Relaxed structures: P-421m BaTe3(100) on P-3m1 ThCu2P2(0001)

3 cells of BaTe3(100) on 8 of ThCu2P2(0001), with [010] along [11-20]; the film is strained by +4.3% and +0.3% in the plane and −1.5% along its normal. The learned potential PET-MAD placed the film on the substrate, for up to three pairs of terminations. DFT then relaxed up to 6 Å on each side of the interface, with the rest of the substrate held and the rest of the film rigid, and the same atoms of each slab alone.

The interface (18 Ba, 64 Cu, 64 P, 54 Te and 32 Th atoms), relaxed in r2SCAN+rVV10:
232
Lattice="7.9957 0 0 0 13.8489 0 0 0 64" pbc="T T F"
Cu 1.995 1.153 7.622
Cu 5.993 1.153 7.622
Cu 3.994 4.615 7.622
Cu 7.992 4.615 7.622
Cu 1.995 8.077 7.622
Cu 5.993 8.077 7.622
Cu 3.994 11.539 7.622
Cu 7.992 11.539 7.622
P 3.994 2.308 7.842
P 7.991 2.308 7.842
P 1.995 5.77 7.842
P 5.992 5.77 7.842
P 3.994 9.232 7.842
P 7.991 9.232 7.842
P 1.995 12.694 7.842
P 5.992 12.694 7.842
Th 3.993 0 9.629
Th 7.991 0 9.629
Th 1.995 3.462 9.629
Th 5.992 3.462 9.629
Th 3.993 6.924 9.629
Th 7.991 6.924 9.629
Th 1.995 10.386 9.629
Th 5.992 10.386 9.629
P 1.997 1.154 11.357
P 5.995 1.154 11.357
P 3.996 4.616 11.357
P 7.994 4.616 11.357
P 1.997 8.079 11.357
P 5.995 8.079 11.357
P 3.996 11.541 11.357
P 7.994 11.541 11.357
Cu 0 2.308 11.996
Cu 3.998 2.308 11.996
Cu 1.999 5.77 11.996
Cu 5.997 5.77 11.996
Cu 0 9.233 11.996
Cu 3.998 9.233 11.996
Cu 1.999 12.695 11.996
Cu 5.997 12.695 11.996
Cu 1.999 1.154 13.755
Cu 5.997 1.154 13.755
Cu 0 4.616 13.755
Cu 3.998 4.616 13.755
Cu 1.999 8.079 13.755
Cu 5.997 8.079 13.755
Cu 0 11.541 13.755
Cu 3.998 11.541 13.755
P 0 2.308 14.371
P 3.998 2.308 14.371
P 1.999 5.77 14.371
P 5.997 5.77 14.371
P 0 9.233 14.371
P 3.998 9.233 14.371
P 1.999 12.695 14.371
P 5.997 12.695 14.371
Th 0 0 16.113
Th 3.998 0 16.113
Th 1.999 3.462 16.113
Th 5.997 3.462 16.113
Th 0 6.925 16.113
Th 3.998 6.925 16.113
Th 1.999 10.387 16.113
Th 5.997 10.387 16.113
P 1.999 1.154 17.856
P 5.997 1.154 17.856
P 0 4.616 17.856
P 3.998 4.616 17.856
P 1.999 8.079 17.856
P 5.997 8.079 17.856
P 0 11.541 17.856
P 3.998 11.541 17.856
Cu 0 2.308 18.472
Cu 3.998 2.308 18.472
Cu 1.999 5.77 18.472
Cu 5.997 5.77 18.472
Cu 0 9.233 18.472
Cu 3.998 9.233 18.472
Cu 1.999 12.695 18.472
Cu 5.997 12.695 18.472
Cu 1.999 1.154 20.23
Cu 5.997 1.154 20.23
Cu 0 4.616 20.23
Cu 3.998 4.616 20.23
Cu 1.999 8.079 20.23
Cu 5.997 8.079 20.23
Cu 0 11.541 20.23
Cu 3.998 11.541 20.23
P 0 2.308 20.846
P 3.998 2.308 20.846
P 1.999 5.77 20.846
P 5.997 5.77 20.846
P 0 9.233 20.846
P 3.998 9.233 20.846
P 1.999 12.695 20.846
P 5.997 12.695 20.846
Th 0 0 22.589
Th 3.998 0 22.589
Th 1.999 3.462 22.589
Th 5.997 3.462 22.589
Th 0 6.925 22.589
Th 3.998 6.925 22.589
Th 1.999 10.387 22.589
Th 5.997 10.387 22.589
P 1.999 1.154 24.331
P 5.997 1.154 24.331
P 0 4.616 24.331
P 3.998 4.616 24.331
P 1.999 8.079 24.331
P 5.997 8.079 24.331
P 0 11.541 24.331
P 3.998 11.541 24.331
Cu 0 2.308 24.947
Cu 3.998 2.308 24.947
Cu 1.999 5.77 24.947
Cu 5.997 5.77 24.947
Cu 0 9.233 24.947
Cu 3.998 9.233 24.947
Cu 1.999 12.695 24.947
Cu 5.997 12.695 24.947
Cu 1.982 1.129 26.725
Cu 5.967 1.134 26.71
Cu 3.971 4.582 26.71
Cu 7.976 4.586 26.695
Cu 1.988 8.069 26.706
Cu 5.982 8.072 26.692
Cu 3.983 11.538 26.717
Cu 7.982 11.547 26.712
P 3.97 2.271 27.331
P 7.971 2.284 27.315
P 1.976 5.74 27.306
P 5.977 5.746 27.299
P 3.991 9.222 27.313
P 7.983 9.245 27.305
P 1.985 12.683 27.337
P 5.979 12.691 27.331
Th 3.985 6.889 29.031
Th 7.97 6.935 29.014
Th 7.972 0.001 29.085
Th 1.961 3.43 29.069
Th 5.974 3.442 29.058
Th 2.004 10.36 29.064
Th 5.988 10.381 29.077
Th 3.99 13.81 29.122
P 5.967 1.144 30.829
P 7.967 4.65 30.754
P 2.002 8.046 30.838
P 5.949 8.062 30.751
P 0.018 11.478 30.812
P 3.965 4.596 30.895
P 1.961 1.15 30.956
P 3.991 11.517 30.959
Cu 1.972 5.755 31.105
Cu 3.984 9.209 31.147
Cu 3.974 2.29 31.16
Cu 5.964 5.764 31.153
Cu 7.971 9.171 31.231
Cu 1.975 12.677 31.229
Cu 7.927 2.339 31.258
Cu 6.022 12.686 31.316
Te 7.56 12.614 33.511
Te 7.984 8.169 33.61
Te 7.914 2.944 33.755
Te 6.19 4.913 34.755
Te 6.133 9.769 35.037
Ba 1.906 5.672 35.247
Te 6.164 0.518 35.294
Ba 2.051 10.32 35.298
Ba 2.174 0.987 35.354
Te 4.469 7.953 36.438
Te 4.433 3.559 36.491
Te 4.437 12.573 36.645
Te 0.398 3.316 37.442
Te 0.367 7.917 37.425
Te 0.387 12.572 37.422
Ba 5.995 1.019 38.979
Te 2 1.647 38.998
Ba 5.995 5.635 38.979
Te 2 6.263 38.998
Ba 5.995 10.251 38.979
Te 2 10.88 38.998
Te 3.639 3.317 40.561
Te 3.639 7.934 40.561
Te 3.639 12.55 40.561
Te 7.611 3.379 41.329
Te 7.611 7.995 41.329
Te 7.611 12.612 41.329
Te 6.006 0.396 42.931
Ba 2.009 1.035 42.906
Te 6.006 5.012 42.931
Ba 2.009 5.651 42.906
Te 6.006 9.629 42.931
Ba 2.009 10.267 42.906
Te 4.363 3.345 44.489
Te 4.363 7.961 44.489
Te 4.363 12.578 44.489
Te 0.39 3.288 45.262
Te 0.39 7.904 45.262
Te 0.39 12.52 45.262
Ba 5.995 1.019 46.832
Ba 5.995 5.635 46.832
Ba 5.995 10.251 46.832
Te 2 1.647 46.851
Te 2 6.263 46.851
Te 2 10.88 46.851
Te 3.639 3.317 48.414
Te 3.639 7.934 48.414
Te 3.639 12.55 48.414
Te 7.611 3.379 49.182
Te 7.611 7.995 49.182
Te 7.611 12.612 49.182
Te 6.006 0.396 50.784
Ba 2.009 1.035 50.759
Te 6.006 5.012 50.784
Ba 2.009 5.651 50.759
Te 6.006 9.629 50.784
Ba 2.009 10.267 50.759
Te 4.357 3.347 52.326
Te 4.357 7.963 52.326
Te 4.357 12.579 52.326
Te 0.559 3.291 53.332
Te 0.559 7.907 53.332
Te 0.559 12.523 53.332
Ba 5.959 1.033 54.413
Ba 5.959 5.649 54.413
Ba 5.959 10.265 54.413
Te 2.34 1.726 54.918
Te 2.34 6.342 54.918
Te 2.34 10.958 54.918
Te 4.06 3.343 56.383
Te 4.06 7.959 56.383
Te 4.06 12.575 56.383

The strained slab of P-421m BaTe3(100) alone (18 Ba and 54 Te atoms), relaxed in r2SCAN+rVV10:
72
Lattice="7.9957 0 0 0 13.8489 0 0 0 36" pbc="T T F"
Te 7.961 3.303 6.52
Te 7.962 7.921 6.519
Te 7.964 12.54 6.519
Te 6.298 0.363 7.96
Te 6.296 4.977 7.959
Te 6.296 9.593 7.959
Ba 1.92 1.005 8.473
Ba 1.918 5.621 8.472
Ba 1.919 10.238 8.472
Te 4.535 3.385 9.538
Te 4.536 8 9.537
Te 4.537 12.617 9.536
Te 0.33 3.295 10.569
Te 0.33 7.912 10.569
Te 0.33 12.528 10.569
Ba 5.965 1.008 12.092
Te 1.97 1.637 12.11
Ba 5.965 5.625 12.092
Te 1.97 6.253 12.11
Ba 5.965 10.241 12.092
Te 1.97 10.869 12.11
Te 3.608 3.307 13.674
Te 3.608 7.923 13.674
Te 3.608 12.54 13.674
Te 7.58 3.369 14.442
Te 7.58 7.985 14.442
Te 7.58 12.601 14.442
Te 5.976 0.385 16.044
Ba 1.979 1.024 16.018
Te 5.976 5.002 16.044
Ba 1.979 5.64 16.018
Te 5.976 9.618 16.044
Ba 1.979 10.257 16.018
Te 4.332 3.334 17.602
Te 4.332 7.951 17.602
Te 4.332 12.567 17.602
Te 0.359 3.277 18.375
Te 0.359 7.893 18.375
Te 0.359 12.51 18.375
Ba 5.965 1.008 19.945
Ba 5.965 5.625 19.945
Ba 5.965 10.241 19.945
Te 1.97 1.637 19.963
Te 1.97 6.253 19.963
Te 1.97 10.869 19.963
Te 3.608 3.307 21.527
Te 3.608 7.923 21.527
Te 3.608 12.54 21.527
Te 7.58 3.369 22.295
Te 7.58 7.985 22.295
Te 7.58 12.601 22.295
Te 5.976 0.385 23.897
Ba 1.979 1.024 23.871
Te 5.976 5.002 23.897
Ba 1.979 5.64 23.871
Te 5.976 9.618 23.897
Ba 1.979 10.257 23.871
Te 4.327 3.336 25.438
Te 4.327 7.952 25.438
Te 4.327 12.569 25.438
Te 0.529 3.28 26.444
Te 0.529 7.896 26.444
Te 0.529 12.513 26.444
Ba 5.929 1.022 27.525
Ba 5.929 5.638 27.525
Ba 5.929 10.255 27.525
Te 2.31 1.715 28.03
Te 2.31 6.332 28.03
Te 2.31 10.948 28.03
Te 4.029 3.332 29.496
Te 4.029 7.949 29.496
Te 4.029 12.565 29.496
